Relaxed structures: amorphous La42Ti38Al20 oxide

A learned potential made each cell by melting and quenching, and DFT then relaxed it at 0 K.

A cell of the glass, with its volume free (Al7La15O61Ti14), relaxed in r2SCAN+rVV10:
97
Lattice="10.9288 0 0 0 10.9288 0 0 0 10.9288" pbc="T T T"
O 2.472 6.921 0.119
O 7.736 0.863 0.682
O 4.099 4.137 0.654
O 0.291 0.619 0.797
La 0.115 6.169 0.78
O 10.3 3.645 0.965
O 3.146 1.022 1.059
Ti 9.418 0.15 1.192
O 2.072 9.224 1.18
Ti 8.48 3.934 1.363
O 6.203 8.92 1.541
O 9.62 9.21 1.53
La 2.188 3.259 1.615
O 5.792 6.256 1.575
Ti 7.275 7.287 1.578
Al 1.796 10.903 1.567
O 6.452 3.632 1.67
O 8.557 5.719 1.738
La 5.454 1.454 1.955
La 3.723 7.547 1.976
O 1.769 5.506 2.379
O 9.323 0.476 2.937
Ti 5.355 4.701 2.88
O 8.648 3.219 3.013
O 4.434 3.133 3.282
O 10.604 6.889 3.319
O 1.516 10.844 3.267
O 7.56 7.729 3.354
Ti 6.333 9.252 3.426
O 6.316 0.087 3.528
O 4.032 5.8 3.774
O 4.622 8.794 3.821
La 10.677 9.466 3.795
O 1.852 2.481 3.906
Ti 1.286 6.374 3.891
O 2.143 8.006 3.97
O 6.52 5.028 4.165
Ti 9.217 1.909 4.303
La 8.845 5.383 4.426
O 3.493 0.165 4.993
Ti 1.623 0.999 4.972
Al 2.956 9.363 4.963
O 10.659 0.982 5.093
La 3.236 3.772 5.325
O 0.931 5.239 5.254
O 7.905 1.312 5.354
O 9.562 3.449 5.386
La 5.363 6.864 5.503
O 6.708 9.132 5.489
O 9.67 8.722 5.682
O 1.368 9.803 5.729
La 5.636 0.434 5.924
O 7.653 6.59 6.264
O 3.832 8.541 6.301
O 5.061 2.572 6.384
Ti 8.104 8.35 6.392
O 2.009 2.044 6.54
O 4.733 5.144 6.916
Al 0.396 5.107 6.979
La 9.067 2.035 7.286
O 10.323 6.465 7.3
O 2.053 4.755 7.513
La 0.299 8.728 7.541
O 7.332 3.842 7.635
Ti 5.504 3.728 7.72
O 10.475 0.152 7.9
O 10.878 3.617 7.933
Al 1.825 3.011 8.011
Ti 4.152 8.708 8.124
O 4.902 10.45 8.073
O 8.318 8.603 8.16
O 5.581 7.696 8.347
O 2.48 7.814 8.523
O 7.342 0.892 8.648
O 3.626 3.065 8.619
La 7.905 5.916 8.696
O 1.285 1.996 9.418
O 5.651 4.831 9.449
La 3.348 5.485 9.375
Ti 0.022 0.531 9.54
O 1.499 10.262 9.493
La 3.569 0.93 9.568
La 6.828 9.753 9.58
O 9.557 2.012 9.779
Ti 10.663 3.644 9.938
O 9.788 5.209 9.857
Al 7.604 1.864 10.119
O 3.946 9.246 10.113
O 0.125 8.001 10.176
O 9.377 10.31 10.178
Ti 2.167 8.634 10.297
O 5.666 1.997 10.47
O 7.67 3.617 10.549
O 1.351 4.428 10.461
O 8.099 7.703 10.765
Al 9.581 8.697 10.754
Al 5.748 3.793 10.89

A cell of the glass, with its volume free (Al8La16O64Ti14), relaxed in r2SCAN+rVV10:
102
Lattice="11.0968 0 0 0 11.0968 0 0 0 11.0968" pbc="T T T"
O 7.629 1.846 0.143
O 8.666 8.417 0.168
La 6.863 4.038 0.276
Ti 9.857 9.728 0.388
La 6.78 10.812 0.598
O 1.376 7.232 0.788
La 4.568 7.526 0.843
O 4.238 10.991 0.836
O 4.59 3.549 1.108
La 10.151 6.583 1.087
Ti 1.549 9.277 1.179
O 1.182 11.008 1.186
O 8.939 4.516 1.397
Al 2.049 5.742 1.446
O 8.937 10.775 1.717
La 2.821 1.705 1.794
La 9.728 1.964 1.905
O 10.817 8.872 1.891
O 6.203 6.02 1.984
O 6.285 8.798 2.147
O 0.746 2.772 2.199
O 3.389 6.209 2.435
O 2.808 8.915 2.487
O 0.739 5.501 2.609
O 5.983 0.636 2.723
O 7.15 3.382 2.835
O 8.675 6.732 2.866
Ti 8.477 4.736 3.216
Ti 6.866 7.354 3.155
O 2.783 3.718 3.383
La 4.637 9.997 3.571
Ti 1.013 3.834 3.667
La 4.852 4.736 3.671
O 10.796 0.628 3.849
Ti 6.755 1.835 3.816
O 2.85 0.44 3.867
O 9.827 3.756 3.901
La 9.431 9.761 3.903
La 1.637 7.312 4.097
O 5.301 7.394 4.227
O 8.263 1.011 4.335
O 7.41 5.569 4.592
O 0.668 9.354 4.593
Ti 1.21 11.07 4.572
O 7.743 8.315 4.735
O 5.492 2.539 4.87
O 1.077 2.635 5.116
O 10.238 6.916 5.121
O 1.047 5.289 5.337
Al 8.463 6.827 5.334
O 3.387 6.313 5.662
O 3.824 9.155 5.685
La 9.939 2.005 5.839
Al 4.612 7.541 5.844
O 1.053 0.442 6.331
O 5.884 10.905 6.304
Al 2.238 2.111 6.351
O 7.902 2.993 6.437
O 3.369 3.559 6.402
Al 2.451 5.027 6.418
Ti 10.854 6.064 6.681
O 9.122 10.463 6.674
Al 4.222 10.464 6.828
O 3.514 0.981 6.977
O 8.663 6.303 7.029
La 5.587 2.443 7.209
O 10.161 4.337 7.198
O 6.299 4.737 7.317
O 5.459 7.296 7.347
Ti 7.423 10.587 7.332
Ti 8.202 4.367 7.502
O 11.041 7.662 7.668
O 1.506 5.492 7.831
O 1.588 2.452 7.978
O 10.073 1.64 8.246
O 7.075 9.095 8.342
O 4.106 9.594 8.323
La 11.054 10.62 8.302
O 7.338 0.937 8.396
Ti 5.583 5.753 8.683
Al 5.384 8.462 8.764
Ti 2.828 1.51 9.009
La 8.941 7.639 8.991
O 8.248 3.563 9.158
La 0.186 3.762 9.33
O 4.542 1.003 9.436
O 2.096 11.069 9.441
O 4.872 4.2 9.513
La 1.63 7.227 9.477
O 4.409 7.024 9.571
Ti 8.819 1.66 9.66
O 7.018 6.118 9.669
O 10.518 6.023 9.927
O 9.194 10.878 10.054
O 0.035 9.059 10.23
Ti 3.893 10.391 10.242
O 5.473 9.276 10.407
O 2.52 2.578 10.504
O 10.199 2.294 10.754
Al 3.666 3.901 10.759
O 2.807 8.979 10.826
O 2.45 5.141 10.954

A cell of the glass, with its volume free (Al7La15O61Ti14), relaxed in r2SCAN+rVV10:
97
Lattice="10.9712 0 0 0 10.9712 0 0 0 10.9712" pbc="T T T"
O 8.505 0.484 0.086
Ti 8.73 2.416 0.058
Ti 3.794 2.465 0.113
O 7.303 5.57 0.171
O 5.736 9.849 0.301
O 4.71 4.09 0.475
O 2.088 2.491 0.62
O 6.926 2.629 0.685
O 0.058 10.108 0.782
Ti 9.242 9.843 0.949
O 2.593 9.797 0.957
Ti 3.827 5.674 1.136
La 0.509 4.198 1.162
O 2.968 7.301 1.245
La 6.54 7.65 1.165
O 10.918 6.658 1.436
O 4.311 1.391 1.555
O 9.284 3.168 1.624
La 6.506 0.609 1.939
Al 1.315 10.263 2.057
O 8.826 8.37 2.168
O 5.204 6.074 2.323
La 6.944 4.195 2.447
O 2.625 4.922 2.455
O 8.809 10.724 2.609
O 1.778 0.716 2.873
Ti 9.969 6.97 3.009
Al 3.447 1.197 3.129
O 8.713 5.646 3.24
O 0.569 3.476 3.313
O 0.858 9.129 3.344
O 6.512 9.175 3.254
O 7.238 2.084 3.512
La 2.437 7.166 3.484
La 9.805 1.851 3.635
O 4.803 0.252 3.841
Al 8.263 9.319 3.775
O 3.562 2.749 3.955
Ti 2.186 3.88 4.124
O 0.267 6.464 4.225
Al 5.135 9.554 4.32
O 8.923 7.832 4.592
O 3.752 8.569 4.612
O 6.964 4.589 4.912
Al 0.948 9.865 4.935
Ti 8.156 6.012 5.139
O 10.836 0.255 5.243
O 2.717 5.359 5.205
O 8.257 10.547 5.165
O 2.308 10.876 5.43
La 6.448 1.411 5.628
O 9.048 2.215 5.711
O 1.354 2.969 5.7
O 6.731 6.926 5.834
O 5.749 9.722 5.967
La 5.017 5.144 6.199
Ti 1.324 1.326 6.306
O 0.82 8.752 6.333
Ti 9.283 0.324 6.504
O 9.219 5.531 6.574
La 0.601 6.265 6.558
O 4.917 2.813 6.75
Al 6.174 8.248 6.771
La 3.368 9.745 7.169
O 4.627 7.525 7.267
O 2.581 1.055 7.644
O 7.95 1.116 7.593
O 10.891 1.309 7.574
La 9.54 3.28 7.736
O 9.437 9.933 7.749
O 5.17 0.332 7.917
Al 10.923 9.039 7.905
Ti 4.3 1.912 8.209
O 0.628 4.536 8.159
O 3.913 5.11 8.287
O 6.99 8.39 8.284
O 6.534 5.214 8.517
O 10.518 7.445 8.541
O 2.223 6.83 8.618
Ti 4.07 6.904 8.92
Ti 2.239 4.687 9.01
La 8.339 6.742 9.046
O 1.148 9.734 8.957
La 7.255 10.512 9.123
O 2.807 2.957 9.243
O 5.352 2.631 9.546
O 3.716 8.828 9.504
O 8.115 3.505 9.594
La 1.136 1.026 9.721
Ti 6.387 4.235 10.028
O 3.617 0.696 10.065
O 10.426 2.584 10.224
O 4.855 6.599 10.541
La 1.298 7.839 10.609
O 8.425 8.763 10.64
O 2.12 5.298 10.716
Ti 3.973 10.059 10.8

A cell of the glass, with its volume free (Al8La16O64Ti14), relaxed in r2SCAN+rVV10:
102
Lattice="11.1738 0 0 0 11.1738 0 0 0 11.1738" pbc="T T T"
O 2.767 10.301 0.002
Al 10.993 1.738 0.272
La 10.894 5.664 0.279
O 6.982 3.108 0.448
O 0.888 8.689 0.439
Ti 7.672 8.268 0.543
O 2.053 5.739 0.597
O 9.495 7.925 0.898
O 4.314 1.79 1.042
O 7.185 6.604 1.003
O 4.605 5.015 1.056
O 3.684 7.945 1.068
O 9.479 1.896 1.181
La 4.995 10.185 1.316
O 1.134 1.232 1.394
Al 8.41 3.239 1.531
O 10.658 10.44 1.498
Ti 1.463 10.522 1.541
Ti 3.41 6.214 1.637
O 6.616 0.6 1.687
Al 5.947 2.229 1.841
O 9.449 4.58 1.856
Ti 10.765 8.641 2.207
O 7.23 9.067 2.157
O 2.436 3.335 2.421
O 0.008 6.753 2.511
O 2.988 11.013 2.597
La 8.6 0.03 2.723
Ti 3.3 1.735 2.679
O 7.363 2.903 2.917
O 1.25 9.222 2.89
La 8.587 6.344 3.148
O 4.878 2.303 3.405
O 2.832 6.178 3.438
O 4.949 9.131 3.446
O 9.59 8.869 3.539
La 0.257 2.621 3.609
Al 6.594 8.942 3.85
Ti 0.98 6.392 4.08
O 9.67 1.415 4.217
O 2.365 1.895 4.516
Al 7.226 3.389 4.613
O 7.152 7.485 4.632
La 2.976 9.155 4.611
La 3.724 4.106 4.702
O 0.795 4.697 4.743
O 5.969 4.581 4.815
O 7.319 10.227 4.816
O 8.687 4.414 4.876
O 10.248 6.547 4.966
O 1.458 7.426 5.404
O 1.062 10.133 5.592
O 7.418 2.036 5.747
Ti 10.222 4.893 5.788
O 3.852 10.909 5.806
La 9.071 8.81 5.912
Al 2.916 1.179 6.041
O 10.723 2.991 5.984
Ti 9.263 1.76 6.165
O 9.871 0.063 6.51
O 4.276 2.26 6.529
La 6.162 6.278 6.542
La 5.966 0.128 6.631
O 4.079 4.936 6.848
O 3.609 7.998 6.873
O 1.529 1.133 7.145
Ti 0.404 10.685 7.051
O 8.389 6.801 7.154
O 10.555 5.245 7.554
O 10.67 8.956 7.583
La 1.222 7.2 7.743
O 6.124 8.672 7.711
Ti 5.331 3.161 7.876
O 6.639 4.393 7.92
O 9.271 2.271 7.967
O 7.759 10.654 8.242
La 0.393 2.92 8.41
Ti 4.324 8.394 8.406
O 6.111 1.703 8.539
Al 3.669 5.268 8.508
Ti 9.267 6.309 8.698
O 4.221 10.363 8.689
O 1.97 5.063 8.786
O 1.271 10.221 8.786
O 4.866 6.546 8.898
Ti 7.131 9.232 9.209
O 4.453 3.901 9.385
O 2.754 8.002 9.432
Ti 2.702 11.113 9.404
O 10.773 7.033 9.516
O 2.413 1.675 9.626
O 8.223 7.807 9.618
La 8.119 1.308 9.793
O 8.808 5.104 9.922
O 10.549 0.843 10.014
La 10.375 9.488 10.063
La 6.376 5.198 10.459
O 5.983 8.86 10.636
O 8.194 10.133 10.776
O 0.335 3.351 10.875
Al 2.509 8.452 11.061
La 2.837 3.435 11.157

A cell of the glass, with its volume free (Al7La15O61Ti14), relaxed in r2SCAN+rVV10:
97
Lattice="10.9475 0 0 0 10.9475 0 0 0 10.9475" pbc="T T T"
O 9.977 7.479 0.391
O 3.41 8.915 0.518
O 7.955 0.131 0.639
La 0.777 5.729 0.633
O 6.287 2.802 0.661
La 6.037 9.723 0.773
O 9.537 4.727 0.947
La 7.778 6.287 0.86
O 0.886 10.431 1.1
O 9.933 1.941 1.586
O 4.68 0.22 1.97
O 1.79 1.931 2.024
O 5.131 5.071 1.972
Ti 8.501 0.866 2.13
O 1.505 7.486 2.148
O 8.008 8.382 2.108
Ti 6.214 3.447 2.287
La 10.399 8.657 2.648
O 7.554 4.557 2.708
O 1.269 4.721 2.715
O 5.423 8.091 2.729
Ti 0.495 0.919 2.814
La 3.182 9.037 2.938
O 7.257 1.917 3.048
O 9.664 10.919 3.24
La 9.763 4.07 3.266
Ti 5.16 6.275 3.319
O 6.849 10.408 3.425
Ti 5.431 0.735 3.492
O 4.887 2.683 3.618
O 10.386 6.363 3.558
Ti 7.231 8.529 3.712
O 1.336 10.534 3.709
Ti 1.372 6.367 3.792
O 3.466 6.66 3.77
La 2.464 3.231 4.107
O 0.295 2.182 4.202
O 6.931 6.757 4.208
O 4.139 10.782 4.466
O 0.924 8.043 4.67
O 8.792 8.736 4.708
O 5.392 5.068 4.903
O 1.869 5.29 5.232
O 8.963 5.052 5.401
O 6.038 1.272 5.511
Ti 5.575 3.003 5.479
Al 7.161 5.5 5.492
La 8.179 0.119 5.579
O 9.183 2.181 5.719
O 3.714 8.591 5.842
Al 0.043 1.903 6.03
La 9.98 7.142 6.033
La 1.719 9.965 6
Al 4.717 10.043 5.969
O 1.846 1.612 6.122
O 6.354 9.469 6.082
O 7.056 3.77 6.198
O 4.001 3.166 6.359
La 3.888 6.212 6.436
Al 8.899 3.687 6.595
O 10.596 0.21 6.769
O 10.81 3.522 6.903
O 7.392 6.524 6.946
O 3.804 0.086 7.203
O 1.084 8.091 7.26
Al 3.145 1.951 7.36
O 9.332 8.666 7.887
O 2.207 5.351 7.991
O 8.113 10.891 8.058
O 8.581 4.213 8.244
O 5.471 5.334 8.218
La 6.898 8.687 8.181
Ti 0.835 4.13 8.34
O 1.917 2.703 8.482
Al 7.293 5.489 8.507
Ti 1.738 7.086 8.515
Ti 9.846 10.699 8.454
O 3.59 7.601 8.59
O 10.853 6.265 8.795
O 4.223 1.893 8.934
Al 4.138 0.14 8.981
O 8.16 6.981 9.449
O 10.205 1.231 9.469
Ti 9.896 7.698 9.494
O 5.434 10.094 9.487
O 10.854 9.496 9.667
O 2.484 10.768 9.68
La 4.843 4.039 9.971
O 0.288 3.822 10.057
O 7.064 4.765 10.183
O 1.592 7.657 10.266
La 8.746 3.067 10.384
Ti 3.915 7.38 10.429
La 1.218 1.731 10.647
O 5.695 7.49 10.704
Ti 1.615 9.504 10.698
O 3.305 5.708 10.775

A cell of the glass, with its volume free (Al7La15O61Ti14), relaxed in r2SCAN+rVV10:
97
Lattice="10.9428 0 0 0 10.9428 0 0 0 10.9428" pbc="T T T"
Ti 9.803 3.622 0.232
O 2.284 0.945 0.522
La 6.832 1.36 0.714
O 0.206 5.504 0.93
O 8.542 10.664 0.876
Al 3.532 10.748 1.133
O 5.364 3.458 1.228
Ti 1.958 5.488 1.181
O 2.333 7.39 1.174
O 10.231 8.242 1.192
Ti 6.537 5.07 1.277
O 2.606 3.639 1.359
O 8.338 4.35 1.435
Ti 1.061 8.916 1.396
O 10.536 2.714 1.733
O 4.734 0.819 1.86
O 4.623 5.783 1.86
O 0.169 10.557 1.956
O 7.099 6.565 2.133
O 5.225 8.562 2.089
Ti 9.347 9.856 2.176
O 2.647 9.867 2.491
La 1.606 1.802 2.611
Ti 4.089 4.137 2.611
La 9.476 6.386 2.564
O 7.26 1.79 2.808
O 8.356 8.492 2.896
O 2.345 5.382 3.047
Ti 6.542 8.165 3.218
O 0.807 7.902 3.344
La 3.447 7.369 3.361
La 8.943 2.914 3.653
O 5.593 4.105 3.825
O 3.184 3.13 3.88
O 9.147 10.722 3.926
La 5.363 1.468 4.206
O 8.021 5.147 4.339
Al 2.579 10.111 4.297
O 10.431 5.05 4.415
O 5.655 6.974 4.396
O 0.073 1.895 4.525
O 6.555 9.533 4.556
O 3.081 0.717 4.747
Al 10.515 0.284 4.921
O 0.895 10.049 4.936
O 9.695 7.662 5.133
Ti 0.488 8.126 5.058
O 3.35 8.812 5.125
La 1.477 4.371 5.195
Ti 6.282 5.205 5.166
Al 7.952 10.351 5.38
O 7.339 1.072 5.555
Ti 9.086 5.991 5.7
O 1.606 6.774 5.74
O 6.806 3.865 6.44
O 4.767 5.384 6.35
O 7.41 6.457 6.44
O 9.644 10.735 6.37
O 4.693 2.196 6.483
La 5.25 8.175 6.547
O 7.458 9.511 7.01
La 2.676 1.084 7.148
O 1.022 3.24 7.144
O 9.834 5.409 7.193
Ti 5.021 3.736 7.296
Al 1.697 7.289 7.425
O 0.473 8.532 7.388
O 4.179 10.093 7.487
La 7.483 1.667 7.717
Al 10.593 10.081 7.709
O 9.261 3.002 7.918
O 3.307 7.121 8.145
O 0.792 0.314 8.281
Ti 10.744 3.914 8.31
O 3.384 4.006 8.261
O 1.091 5.921 8.462
La 7.657 5.245 8.575
Al 2.781 5.542 8.805
Ti 7.642 9.213 8.77
O 5.985 3.324 8.85
O 5.819 8.524 8.997
O 9.452 9.911 9.053
Ti 4.856 10.372 9.136
O 4.083 1.084 9.157
O 8.298 7.533 9.175
O 6.694 10.911 9.374
O 9.587 5.036 9.828
La 10.445 7.357 9.844
O 0.359 3.088 9.948
La 3.729 2.938 10.43
La 10.905 0.639 10.483
O 8.792 2.283 10.544
O 3.058 5.457 10.504
O 6.31 5.68 10.567
O 1.069 9.254 10.619
O 4.092 9.751 10.735
La 4.634 7.434 10.878
